Relaxed structures: BiTeI on PbI2

In the stack, the two sheets are strained by up to about 3% to share a cell.

The stack (Bi13I37Pb12Te13), relaxed in r2SCAN+rVV10:
75
Lattice="15.7588 0 0 -7.8794 13.6475 0 0 0 25.3076" pbc="T T F"
I 2.626 0 6.992
I 10.505 0.001 6.991
I -1.313 2.274 6.991
I 6.566 2.275 6.991
I 2.628 4.549 6.991
I 10.506 4.548 6.99
I -1.313 6.823 6.991
I 6.567 6.824 6.991
I -5.253 9.098 6.991
I 2.626 9.099 6.991
I -1.314 11.373 6.991
I 6.566 11.373 6.992
Pb 0 -0.001 8.889
Pb 7.879 0.002 8.886
Pb 3.939 2.274 8.887
Pb 11.819 2.274 8.888
Pb -0.001 4.546 8.883
Pb 7.88 4.549 8.888
Pb 3.942 6.823 8.882
Pb 11.817 6.823 8.885
Pb -0.001 9.099 8.879
Pb 7.881 9.099 8.887
Pb -3.941 11.375 8.886
Pb 3.942 11.374 8.884
I 1.32 6.824 10.748
I 13.131 0.004 10.785
I 1.322 2.273 10.781
I 9.19 2.275 10.788
I -2.621 4.54 10.775
I 5.26 4.555 10.779
I 9.193 6.822 10.787
I -2.633 9.087 10.764
I 5.253 9.11 10.77
I 1.302 11.377 10.76
I 9.19 11.372 10.789
I -2.632 13.645 10.783
I 6.984 0.522 14.518
I 11.223 1.57 14.514
I -0.306 2.621 14.521
I 3.938 3.664 14.522
I 8.187 4.717 14.511
I -3.332 5.779 14.527
I 5.158 7.856 14.531
I 9.403 8.921 14.514
I -2.108 9.979 14.538
I 2.14 11.013 14.542
I 6.374 12.062 14.515
I -5.144 13.121 14.512
I 0.909 6.819 14.554
Bi 0.31 0.169 16.596
Bi 4.551 1.22 16.595
Bi 8.795 2.269 16.595
Bi 13.039 3.317 16.596
Bi 1.523 4.369 16.599
Bi 5.766 5.422 16.596
Bi 10.009 6.469 16.595
Bi -1.508 7.517 16.602
Bi 2.735 8.57 16.603
Bi 6.978 9.62 16.596
Bi -4.54 10.667 16.597
Bi -0.299 11.717 16.599
Bi 3.946 12.768 16.597
Te 13.645 0.871 18.301
Te 2.128 1.918 18.3
Te 6.372 2.967 18.301
Te 10.613 4.021 18.301
Te -0.903 5.069 18.302
Te 3.341 6.117 18.302
Te 7.581 7.168 18.301
Te -3.935 8.219 18.302
Te 0.31 9.269 18.303
Te 4.554 10.319 18.301
Te 8.795 11.368 18.3
Te -2.72 12.418 18.301
Te 1.525 13.469 18.301
